Relaxed structures: P63/mmc Tl(0001) on R-3m LaSb5O12(10-11)

8 cells of Tl(0001) on 2 of LaSb5O12(10-11), with [11-20] along [01-1-1]; the film is strained by +4.1% and −3.3% in the plane and −0.1% along its normal. The learned potential PET-MAD placed the film on the substrate, for up to three pairs of terminations. DFT then relaxed up to 6 Å on each side of the interface, with the rest of the substrate held and the rest of the film rigid, and the same atoms of each slab alone.

The strained slab of P63/mmc Tl(0001) alone (Tl40), relaxed in r2SCAN+rVV10:
40
Lattice="3.0515 6.1866 0 -10.7449 6.1866 0 0 0 25.6" pbc="T T F"
Tl -3.792 3.978 7.369
Tl -0.344 3.972 7.369
Tl -9.151 7.086 7.375
Tl -5.711 7.062 7.364
Tl -2.261 7.071 7.37
Tl 1.186 7.065 7.372
Tl -7.631 10.181 7.372
Tl -4.188 10.155 7.366
Tl -2.199 2.847 10.088
Tl 1.253 2.854 10.091
Tl -7.572 5.929 10.087
Tl -4.119 5.942 10.088
Tl -0.671 5.94 10.089
Tl 2.781 5.947 10.093
Tl -6.049 9.023 10.085
Tl -2.595 9.035 10.089
Tl -0.544 1.738 12.794
Tl -5.917 4.832 12.794
Tl -2.468 4.832 12.794
Tl 0.981 4.832 12.794
Tl -7.84 7.925 12.794
Tl -4.391 7.925 12.794
Tl -0.942 7.925 12.794
Tl -6.314 11.018 12.794
Tl -4.349 3.652 15.56
Tl -0.9 3.652 15.56
Tl -9.722 6.745 15.56
Tl -6.272 6.745 15.56
Tl -2.823 6.745 15.56
Tl 0.626 6.745 15.56
Tl -8.196 9.838 15.56
Tl -4.747 9.838 15.56
Tl -0.498 1.767 18.366
Tl -5.871 4.86 18.366
Tl -2.422 4.86 18.366
Tl 1.028 4.86 18.366
Tl -7.794 7.953 18.366
Tl -4.345 7.953 18.366
Tl -0.896 7.953 18.366
Tl -6.268 11.046 18.366
